Relaxed structures from a DFT study of SiMe3Cl adsorbed on bare Ta(110)

They can include metastable forms and reference structures, such as a clean host or a free molecule. Learned potentials proposed many of the starting structures, and made any amorphous part.

A slab (C3ClH9SiTa64), relaxed in r2SCAN+rVV10 with the first 32 atoms held:
78
Lattice="11.4097 0 0 -3.8032 10.7572 0 0 0 28" pbc="T T F"
Ta 0.951 1.345 5
Ta 3.803 1.345 5
Ta 6.656 1.345 5
Ta 9.508 1.345 5
Ta 0 4.034 5
Ta 2.852 4.034 5
Ta 5.705 4.034 5
Ta 8.557 4.034 5
Ta -0.951 6.723 5
Ta 1.902 6.723 5
Ta 4.754 6.723 5
Ta 7.606 6.723 5
Ta -1.902 9.412 5
Ta 0.951 9.412 5
Ta 3.803 9.412 5
Ta 6.656 9.412 5
Ta 0 0 7.329
Ta 2.852 0 7.329
Ta 5.705 0 7.329
Ta 8.557 0 7.329
Ta -0.951 2.689 7.329
Ta 1.902 2.689 7.329
Ta 4.754 2.689 7.329
Ta 7.606 2.689 7.329
Ta -1.902 5.379 7.329
Ta 0.951 5.379 7.329
Ta 3.803 5.379 7.329
Ta 6.656 5.379 7.329
Ta -2.852 8.068 7.329
Ta 0 8.068 7.329
Ta 2.852 8.068 7.329
Ta 5.705 8.068 7.329
Ta 0.951 1.345 9.649
Ta 3.798 1.345 9.64
Ta 6.656 1.346 9.643
Ta 9.511 1.343 9.638
Ta 0.002 4.033 9.638
Ta 2.848 4.019 9.626
Ta 8.562 4.031 9.647
Ta -0.952 6.723 9.644
Ta -1.904 9.417 9.64
Ta 0.941 9.419 9.644
Ta 6.668 9.422 9.628
Ta 5.702 4.035 9.653
Ta 1.893 6.726 9.656
Ta 4.757 6.721 9.706
Ta 7.604 6.726 9.653
Ta 3.797 9.419 9.656
Ta 2.829 0.016 11.886
Ta 5.685 0 11.891
Ta 8.537 0.027 11.879
Ta -0.947 2.688 11.881
Ta 1.914 2.7 11.894
Ta 4.755 2.689 11.891
Ta 7.623 2.671 11.891
Ta 3.774 5.277 11.919
Ta 6.712 5.34 11.878
Ta -1.88 5.369 11.891
Ta 0.918 5.391 11.878
Ta -2.852 8.067 11.891
Ta -0.006 8.088 11.893
Ta 2.783 8.116 11.894
Ta 5.79 8.131 11.92
Ta 7.6 10.744 11.895
Cl 4.284 7.04 13.841
H 1.254 6.869 15.26
H 2.621 9.616 15.279
H 2.15 5.42 15.739
H 4.332 9.757 15.702
Si 3.546 7.437 15.927
C 1.978 6.473 15.977
C 3.392 9.271 15.973
H 5.084 5.67 16.681
H 5.885 7.25 16.665
C 4.953 6.732 16.897
H 1.539 6.532 16.977
H 3.117 9.592 16.982
H 4.762 6.84 17.968

A slab (C3ClH9SiTa64), relaxed in r2SCAN+rVV10 with the first 32 atoms held:
78
Lattice="11.4097 0 0 -3.8032 10.7572 0 0 0 28" pbc="T T F"
Ta 0.951 1.345 5
Ta 3.803 1.345 5
Ta 6.656 1.345 5
Ta 9.508 1.345 5
Ta 0 4.034 5
Ta 2.852 4.034 5
Ta 5.705 4.034 5
Ta 8.557 4.034 5
Ta -0.951 6.723 5
Ta 1.902 6.723 5
Ta 4.754 6.723 5
Ta 7.606 6.723 5
Ta -1.902 9.412 5
Ta 0.951 9.412 5
Ta 3.803 9.412 5
Ta 6.656 9.412 5
Ta 0 0 7.329
Ta 2.852 0 7.329
Ta 5.705 0 7.329
Ta 8.557 0 7.329
Ta -0.951 2.689 7.329
Ta 1.902 2.689 7.329
Ta 4.754 2.689 7.329
Ta 7.606 2.689 7.329
Ta -1.902 5.379 7.329
Ta 0.951 5.379 7.329
Ta 3.803 5.379 7.329
Ta 6.656 5.379 7.329
Ta -2.852 8.068 7.329
Ta 0 8.068 7.329
Ta 2.852 8.068 7.329
Ta 5.705 8.068 7.329
Ta 0.946 1.33 9.627
Ta 6.66 1.342 9.647
Ta 9.51 1.343 9.638
Ta 8.555 4.034 9.644
Ta -0.961 6.73 9.643
Ta 4.766 6.732 9.628
Ta 7.604 6.728 9.64
Ta -1.907 9.413 9.64
Ta 0.95 9.414 9.643
Ta 3.805 9.411 9.638
Ta 6.656 9.413 9.649
Ta 3.8 1.346 9.653
Ta -0.009 4.037 9.655
Ta 2.855 4.032 9.706
Ta 5.702 4.037 9.653
Ta 1.896 6.73 9.656
Ta 0.012 0.011 11.894
Ta 2.853 0 11.891
Ta 1.873 2.589 11.92
Ta 4.809 2.651 11.878
Ta 7.628 2.68 11.891
Ta 10.426 2.702 11.878
Ta -1.909 5.399 11.892
Ta 0.88 5.428 11.893
Ta 3.887 5.44 11.921
Ta 6.655 5.378 11.891
Ta -0.021 8.068 11.89
Ta 2.831 8.095 11.879
Ta 5.698 8.054 11.894
Ta 8.534 8.085 11.886
Ta 1.918 10.74 11.891
Ta 4.758 10.755 11.881
Cl 2.372 4.359 13.847
H -0.685 4.289 15.25
H 0.773 6.989 15.281
H 0.16 2.811 15.728
H 2.486 7.073 15.71
Si 1.623 4.779 15.926
C 0.024 3.868 15.967
C 1.53 6.617 15.975
H 3.096 2.962 16.694
H 3.947 4.515 16.692
C 2.996 4.027 16.911
H -0.415 3.94 16.967
H 1.262 6.943 16.985
H 2.795 4.138 17.98

A slab (C3ClH9SiTa64), relaxed in r2SCAN+rVV10 with the first 32 atoms held:
78
Lattice="11.4097 0 0 -3.8032 10.7572 0 0 0 28" pbc="T T F"
Ta 0.951 1.345 5
Ta 3.803 1.345 5
Ta 6.656 1.345 5
Ta 9.508 1.345 5
Ta 0 4.034 5
Ta 2.852 4.034 5
Ta 5.705 4.034 5
Ta 8.557 4.034 5
Ta -0.951 6.723 5
Ta 1.902 6.723 5
Ta 4.754 6.723 5
Ta 7.606 6.723 5
Ta -1.902 9.412 5
Ta 0.951 9.412 5
Ta 3.803 9.412 5
Ta 6.656 9.412 5
Ta 0 0 7.329
Ta 2.852 0 7.329
Ta 5.705 0 7.329
Ta 8.557 0 7.329
Ta -0.951 2.689 7.329
Ta 1.902 2.689 7.329
Ta 4.754 2.689 7.329
Ta 7.606 2.689 7.329
Ta -1.902 5.379 7.329
Ta 0.951 5.379 7.329
Ta 3.803 5.379 7.329
Ta 6.656 5.379 7.329
Ta -2.852 8.068 7.329
Ta 0 8.068 7.329
Ta 2.852 8.068 7.329
Ta 5.705 8.068 7.329
Ta 0.951 1.344 9.649
Ta 3.798 1.345 9.64
Ta 6.655 1.346 9.644
Ta 9.51 1.343 9.637
Ta 0.003 4.032 9.638
Ta 2.848 4.021 9.629
Ta 8.562 4.031 9.647
Ta -0.952 6.723 9.643
Ta -1.903 9.417 9.64
Ta 0.942 9.419 9.644
Ta 6.668 9.422 9.626
Ta 5.702 4.035 9.653
Ta 1.893 6.727 9.657
Ta 4.757 6.721 9.706
Ta 7.604 6.725 9.653
Ta 3.798 9.419 9.655
Ta 2.83 0.016 11.886
Ta 5.683 -0.001 11.893
Ta 8.535 0.028 11.877
Ta -0.948 2.686 11.88
Ta 1.912 2.7 11.895
Ta 4.755 2.691 11.891
Ta 7.623 2.672 11.891
Ta 3.773 5.279 11.921
Ta 6.71 5.339 11.879
Ta -1.879 5.369 11.89
Ta 0.919 5.388 11.879
Ta -2.852 8.068 11.891
Ta -0.007 8.087 11.891
Ta 2.784 8.119 11.895
Ta 5.791 8.127 11.918
Ta 7.601 10.742 11.893
Cl 4.301 7.079 13.851
H 3.84 10.105 15.242
H 1.422 8.233 15.258
H 1.608 6.53 15.699
H 5.438 9.515 15.722
Si 3.735 7.749 15.923
C 1.905 7.549 15.96
C 4.373 9.476 15.961
H 4.366 5.501 16.696
H 5.758 6.595 16.721
C 4.688 6.519 16.921
H 1.535 7.768 16.966
H 4.228 9.901 16.959
H 4.528 6.698 17.988

A slab (C3ClH9SiTa64), relaxed in r2SCAN+rVV10 with the first 32 atoms held:
78
Lattice="11.4097 0 0 -3.8032 10.7572 0 0 0 28" pbc="T T F"
Ta 0.951 1.345 5
Ta 3.803 1.345 5
Ta 6.656 1.345 5
Ta 9.508 1.345 5
Ta 0 4.034 5
Ta 2.852 4.034 5
Ta 5.705 4.034 5
Ta 8.557 4.034 5
Ta -0.951 6.723 5
Ta 1.902 6.723 5
Ta 4.754 6.723 5
Ta 7.606 6.723 5
Ta -1.902 9.412 5
Ta 0.951 9.412 5
Ta 3.803 9.412 5
Ta 6.656 9.412 5
Ta 0 0 7.329
Ta 2.852 0 7.329
Ta 5.705 0 7.329
Ta 8.557 0 7.329
Ta -0.951 2.689 7.329
Ta 1.902 2.689 7.329
Ta 4.754 2.689 7.329
Ta 7.606 2.689 7.329
Ta -1.902 5.379 7.329
Ta 0.951 5.379 7.329
Ta 3.803 5.379 7.329
Ta 6.656 5.379 7.329
Ta -2.852 8.068 7.329
Ta 0 8.068 7.329
Ta 2.852 8.068 7.329
Ta 5.705 8.068 7.329
Ta 3.794 1.342 9.637
Ta 9.522 1.33 9.629
Ta -0.954 6.729 9.646
Ta 1.906 6.723 9.641
Ta 4.752 6.715 9.636
Ta 7.608 6.731 9.625
Ta -1.908 9.412 9.638
Ta 0.947 9.42 9.635
Ta 3.806 9.401 9.639
Ta 6.652 9.409 9.63
Ta 6.664 1.337 9.655
Ta 0.959 1.353 9.659
Ta 0.021 4.038 9.668
Ta 2.853 4.036 9.688
Ta 5.699 4.029 9.698
Ta 8.569 4.024 9.652
Ta 9.468 5.399 11.848
Ta 4.749 2.596 11.928
Ta 7.702 2.633 11.905
Ta -0.914 2.651 11.855
Ta 3.755 5.392 11.922
Ta 6.709 5.445 11.934
Ta -0.04 8.13 11.874
Ta 2.831 8.061 11.884
Ta 5.684 8.053 11.869
Ta 8.51 8.075 11.889
Ta -0.948 10.745 11.866
Ta 1.941 10.709 11.876
Ta 4.792 10.74 11.885
Ta -3.779 10.75 11.865
Ta 0.952 5.43 11.983
Ta 1.927 2.684 12.092
Cl 6.147 3.726 13.721
H -0.098 5.901 13.827
H 1.725 1.885 14.128
Si 2.229 4.557 14.165
C 0.578 5.437 14.611
C 2.034 2.745 14.776
H -0.076 4.735 15.133
H 2.975 2.43 15.229
H 0.804 6.289 15.256
H 3.511 6.375 15.295
H 4.442 4.875 15.369
C 3.439 5.294 15.421
H 1.251 2.747 15.54
H 3.04 5.084 16.419

A slab (C3ClH9SiTa64), relaxed in r2SCAN+rVV10 with the first 32 atoms held:
78
Lattice="11.4097 0 0 -3.8032 10.7572 0 0 0 28" pbc="T T F"
Ta 0.951 1.345 5
Ta 3.803 1.345 5
Ta 6.656 1.345 5
Ta 9.508 1.345 5
Ta 0 4.034 5
Ta 2.852 4.034 5
Ta 5.705 4.034 5
Ta 8.557 4.034 5
Ta -0.951 6.723 5
Ta 1.902 6.723 5
Ta 4.754 6.723 5
Ta 7.606 6.723 5
Ta -1.902 9.412 5
Ta 0.951 9.412 5
Ta 3.803 9.412 5
Ta 6.656 9.412 5
Ta 0 0 7.329
Ta 2.852 0 7.329
Ta 5.705 0 7.329
Ta 8.557 0 7.329
Ta -0.951 2.689 7.329
Ta 1.902 2.689 7.329
Ta 4.754 2.689 7.329
Ta 7.606 2.689 7.329
Ta -1.902 5.379 7.329
Ta 0.951 5.379 7.329
Ta 3.803 5.379 7.329
Ta 6.656 5.379 7.329
Ta -2.852 8.068 7.329
Ta 0 8.068 7.329
Ta 2.852 8.068 7.329
Ta 5.705 8.068 7.329
Ta 6.652 1.347 9.642
Ta 9.505 1.346 9.639
Ta 0.938 1.361 9.646
Ta -0.001 4.048 9.649
Ta 5.71 4.044 9.618
Ta 8.555 4.036 9.63
Ta -0.951 6.727 9.648
Ta 4.75 6.728 9.633
Ta -1.909 9.406 9.631
Ta 3.801 9.401 9.65
Ta 6.649 9.416 9.626
Ta 3.798 1.349 9.702
Ta 2.836 4.034 9.653
Ta 1.909 6.719 9.685
Ta 7.604 6.725 9.657
Ta 0.95 9.415 9.66
Ta 5.723 0.006 11.854
Ta 11.38 0.015 11.865
Ta -0.945 2.719 11.866
Ta 1.85 2.72 11.921
Ta 7.613 2.688 11.884
Ta 4.838 2.759 11.931
Ta 6.652 5.342 11.883
Ta 3.748 5.42 11.869
Ta 9.452 5.401 11.86
Ta -0.065 8.115 11.856
Ta 5.699 8.071 11.867
Ta 8.535 8.104 11.9
Ta -1.032 10.699 11.947
Ta 4.75 10.731 11.867
Ta 0.926 5.345 12.06
Ta 2.891 8.085 12.063
Cl 3.466 1.624 13.743
H -0.059 5.362 13.992
H 2.609 9.002 14.006
Si 2.511 6.277 14.158
C 0.766 5.652 14.699
C 2.554 8.126 14.709
H 3.662 4.354 15.28
H 0.901 4.758 15.311
H 4.688 5.793 15.288
H 0.296 6.434 15.3
H 1.649 8.334 15.285
H 3.43 8.264 15.346
C 3.663 5.438 15.403
H 3.323 5.671 16.417

A slab (C3ClH9SiTa64), relaxed in rev-vdW-DF2 with the first 32 atoms held:
78
Lattice="11.4314 0 0 -3.8105 10.7776 0 0 0 28.0532" pbc="T T F"
Ta 0.953 1.348 5.01
Ta 3.81 1.348 5.01
Ta 6.669 1.348 5.01
Ta 9.526 1.348 5.01
Ta 0 4.042 5.01
Ta 2.857 4.042 5.01
Ta 5.716 4.042 5.01
Ta 8.573 4.042 5.01
Ta -0.953 6.736 5.01
Ta 1.906 6.736 5.01
Ta 4.763 6.736 5.01
Ta 7.621 6.736 5.01
Ta -1.906 9.43 5.01
Ta 0.953 9.43 5.01
Ta 3.81 9.43 5.01
Ta 6.669 9.43 5.01
Ta 0 0 7.343
Ta 2.857 0 7.343
Ta 5.716 0 7.343
Ta 8.573 0 7.343
Ta -0.953 2.694 7.343
Ta 1.906 2.694 7.343
Ta 4.763 2.694 7.343
Ta 7.621 2.694 7.343
Ta -1.906 5.389 7.343
Ta 0.953 5.389 7.343
Ta 3.81 5.389 7.343
Ta 6.669 5.389 7.343
Ta -2.857 8.083 7.343
Ta 0 8.083 7.343
Ta 2.857 8.083 7.343
Ta 5.716 8.083 7.343
Ta 0.961 1.34 9.661
Ta 3.806 1.347 9.671
Ta 6.667 1.343 9.664
Ta 9.526 1.346 9.655
Ta -0.003 4.048 9.682
Ta 2.859 4.034 9.709
Ta 5.714 4.042 9.666
Ta 8.575 4.04 9.661
Ta -0.954 6.74 9.663
Ta 1.894 6.739 9.676
Ta 4.771 6.736 9.657
Ta 7.623 6.741 9.66
Ta -1.907 9.43 9.663
Ta 0.954 9.431 9.663
Ta 3.809 9.429 9.661
Ta 6.671 9.431 9.665
Ta 0.014 0.006 11.904
Ta 2.853 0.005 11.908
Ta 8.575 0.002 11.899
Ta 4.795 2.665 11.903
Ta 7.633 2.688 11.902
Ta 10.431 2.703 11.877
Ta -1.911 5.408 11.905
Ta 0.894 5.437 11.945
Ta 3.895 5.397 11.889
Ta 6.672 5.389 11.903
Ta -0.004 8.078 11.908
Ta 2.841 8.095 11.898
Ta 5.715 8.078 11.905
Ta 8.552 8.1 11.905
Ta 1.923 10.756 11.907
Ta 1.923 2.623 11.956
Cl 1.93 4.26 14.167
H 10.052 3.248 14.856
H -0.628 6.242 15.204
H -0.245 1.978 15.397
C -0.69 2.948 15.664
Si 0.605 4.239 15.969
C -0.022 5.983 16.088
H 0.804 6.705 16.16
H 10.142 2.814 16.58
H -0.657 6.087 16.983
H 2.278 2.779 17.071
C 1.846 3.769 17.277
H 2.663 4.502 17.334
H 1.352 3.728 18.261

A slab (C3ClH9SiTa64), relaxed in vdW-DF2 with the first 32 atoms held:
78
Lattice="11.7143 0 0 -3.9048 11.0444 0 0 0 28.7476" pbc="T T F"
Ta 0.976 1.381 5.134
Ta 3.905 1.381 5.134
Ta 6.834 1.381 5.134
Ta 9.762 1.381 5.134
Ta 0 4.142 5.134
Ta 2.928 4.142 5.134
Ta 5.857 4.142 5.134
Ta 8.786 4.142 5.134
Ta -0.976 6.902 5.134
Ta 1.953 6.902 5.134
Ta 4.881 6.902 5.134
Ta 7.809 6.902 5.134
Ta -1.953 9.663 5.134
Ta 0.976 9.663 5.134
Ta 3.905 9.663 5.134
Ta 6.834 9.663 5.134
Ta 0 0 7.525
Ta 2.928 0 7.525
Ta 5.857 0 7.525
Ta 8.786 0 7.525
Ta -0.976 2.761 7.525
Ta 1.953 2.761 7.525
Ta 4.881 2.761 7.525
Ta 7.809 2.761 7.525
Ta -1.953 5.523 7.525
Ta 0.976 5.523 7.525
Ta 3.905 5.523 7.525
Ta 6.834 5.523 7.525
Ta -2.928 8.283 7.525
Ta 0 8.283 7.525
Ta 2.928 8.283 7.525
Ta 5.857 8.283 7.525
Ta 0.977 1.38 9.905
Ta 3.902 1.383 9.907
Ta 6.832 1.381 9.905
Ta 9.761 1.379 9.902
Ta 0.004 4.149 9.918
Ta 2.926 4.143 9.912
Ta 5.853 4.143 9.907
Ta 8.785 4.14 9.903
Ta -0.973 6.9 9.907
Ta 1.946 6.897 9.918
Ta 4.882 6.903 9.905
Ta 7.812 6.902 9.905
Ta -1.95 9.662 9.906
Ta 0.977 9.665 9.903
Ta 3.905 9.665 9.902
Ta 6.834 9.664 9.905
Ta 2.928 0 12.195
Ta 5.859 0.003 12.195
Ta 8.785 0.001 12.189
Ta 1.961 2.742 12.186
Ta 4.889 2.756 12.197
Ta 7.807 2.759 12.195
Ta 10.732 2.761 12.175
Ta 3.926 5.521 12.185
Ta 6.833 5.523 12.195
Ta 9.752 5.523 12.181
Ta -0.004 8.292 12.182
Ta 2.927 8.289 12.175
Ta 5.862 8.284 12.196
Ta 8.778 8.289 12.194
Ta -3.904 11.04 12.196
Ta 0.965 5.529 12.269
Cl 1.326 5.279 15.397
H 9.598 5.665 15.472
H -0.407 8.282 15.488
C -1.747 5.418 16.472
C -0.029 8.035 16.484
H 9.997 4.33 16.562
H 0.983 8.438 16.572
Si -0.062 6.183 16.791
H 9.242 5.802 17.197
H -0.664 8.545 17.216
C 0.611 5.732 18.489
H 0.647 4.649 18.625
H 1.618 6.128 18.634
H -0.033 6.15 19.269

A slab (C3ClH9SiTa64), relaxed in rev-vdW-DF2 with the first 32 atoms held:
78
Lattice="11.4314 0 0 -3.8105 10.7776 0 0 0 28.0532" pbc="T T F"
Ta 0.953 1.348 5.01
Ta 3.81 1.348 5.01
Ta 6.669 1.348 5.01
Ta 9.526 1.348 5.01
Ta 0 4.042 5.01
Ta 2.857 4.042 5.01
Ta 5.716 4.042 5.01
Ta 8.573 4.042 5.01
Ta -0.953 6.736 5.01
Ta 1.906 6.736 5.01
Ta 4.763 6.736 5.01
Ta 7.621 6.736 5.01
Ta -1.906 9.43 5.01
Ta 0.953 9.43 5.01
Ta 3.81 9.43 5.01
Ta 6.669 9.43 5.01
Ta 0 0 7.343
Ta 2.857 0 7.343
Ta 5.716 0 7.343
Ta 8.573 0 7.343
Ta -0.953 2.694 7.343
Ta 1.906 2.694 7.343
Ta 4.763 2.694 7.343
Ta 7.621 2.694 7.343
Ta -1.906 5.389 7.343
Ta 0.953 5.389 7.343
Ta 3.81 5.389 7.343
Ta 6.669 5.389 7.343
Ta -2.857 8.083 7.343
Ta 0 8.083 7.343
Ta 2.857 8.083 7.343
Ta 5.716 8.083 7.343
Ta 5.72 4.049 9.64
Ta 6.664 9.432 9.646
Ta 9.524 1.346 9.656
Ta 0.941 1.362 9.665
Ta 3.805 1.351 9.724
Ta 6.665 1.352 9.66
Ta 2.842 4.044 9.672
Ta 8.572 4.043 9.65
Ta 0.001 4.056 9.669
Ta -0.949 6.738 9.669
Ta 1.916 6.731 9.7
Ta 4.76 6.74 9.654
Ta 7.62 6.737 9.672
Ta -1.909 9.424 9.65
Ta 0.95 9.429 9.68
Ta 3.807 9.419 9.669
Ta 11.406 0.014 11.885
Ta -0.952 2.72 11.883
Ta 1.839 2.734 11.937
Ta 7.624 2.693 11.903
Ta 3.774 5.421 11.892
Ta 6.668 5.353 11.899
Ta 9.474 5.408 11.88
Ta -0.061 8.125 11.887
Ta 5.714 8.084 11.891
Ta 8.56 8.113 11.912
Ta 1.934 10.775 11.859
Ta 4.771 10.751 11.885
Ta 4.841 2.743 11.955
Ta -1.009 10.725 11.967
Ta 0.939 5.372 12.062
Ta 2.893 8.079 12.06
Cl 3.382 1.693 13.789
H 2.614 9.005 14.045
H -0.034 5.402 14.053
Si 2.539 6.283 14.195
C 0.814 5.615 14.766
C 2.569 8.134 14.763
H 3.765 4.356 15.276
H 0.961 4.671 15.311
H 4.756 5.838 15.295
H 1.654 8.333 15.343
C 3.736 5.446 15.415
H 0.373 6.363 15.445
H 3.451 8.282 15.404
H 3.396 5.657 16.444

A slab (C3ClH9SiTa64), relaxed in vdW-DF2 with the first 32 atoms held:
78
Lattice="11.7143 0 0 -3.9048 11.0444 0 0 0 28.7476" pbc="T T F"
Ta 0.976 1.381 5.134
Ta 3.905 1.381 5.134
Ta 6.834 1.381 5.134
Ta 9.762 1.381 5.134
Ta 0 4.142 5.134
Ta 2.928 4.142 5.134
Ta 5.857 4.142 5.134
Ta 8.786 4.142 5.134
Ta -0.976 6.902 5.134
Ta 1.953 6.902 5.134
Ta 4.881 6.902 5.134
Ta 7.809 6.902 5.134
Ta -1.953 9.663 5.134
Ta 0.976 9.663 5.134
Ta 3.905 9.663 5.134
Ta 6.834 9.663 5.134
Ta 0 0 7.525
Ta 2.928 0 7.525
Ta 5.857 0 7.525
Ta 8.786 0 7.525
Ta -0.976 2.761 7.525
Ta 1.953 2.761 7.525
Ta 4.881 2.761 7.525
Ta 7.809 2.761 7.525
Ta -1.953 5.523 7.525
Ta 0.976 5.523 7.525
Ta 3.905 5.523 7.525
Ta 6.834 5.523 7.525
Ta -2.928 8.283 7.525
Ta 0 8.283 7.525
Ta 2.928 8.283 7.525
Ta 5.857 8.283 7.525
Ta 0.963 1.395 9.903
Ta 6.829 1.382 9.902
Ta 9.759 1.38 9.9
Ta 5.866 4.144 9.88
Ta 8.786 4.144 9.894
Ta -0.003 4.154 9.9
Ta 2.92 4.152 9.924
Ta -0.977 6.907 9.9
Ta 1.954 6.904 9.934
Ta 4.875 6.898 9.9
Ta 7.809 6.901 9.911
Ta -1.96 9.662 9.89
Ta 0.969 9.665 9.911
Ta 3.904 9.656 9.899
Ta 6.831 9.664 9.884
Ta 3.901 1.386 9.968
Ta 11.683 0.014 12.168
Ta -0.983 2.793 12.186
Ta 1.854 2.81 12.214
Ta 4.968 2.818 12.24
Ta 7.81 2.753 12.191
Ta 6.828 5.48 12.181
Ta 9.738 5.542 12.174
Ta 3.865 5.569 12.227
Ta -2.927 8.3 12.194
Ta -0.054 8.324 12.177
Ta 5.862 8.286 12.172
Ta 2.002 11.008 12.151
Ta 4.888 11.018 12.183
Ta 0.976 5.519 12.262
Ta 2.954 8.262 12.261
Ta -1.012 10.983 12.254
Cl 3.423 1.77 14.154
Si 2.603 6.41 14.802
H 0.088 6.083 15.285
H 3.485 8.787 15.299
H 1.718 8.741 15.392
H 4.101 4.433 15.458
H 0.96 4.553 15.456
H 5.018 5.947 15.492
C 1.03 5.632 15.608
C 2.63 8.172 15.591
C 4.045 5.496 15.696
H 1.126 5.814 16.686
H 2.696 8.016 16.675
H 3.846 5.586 16.772
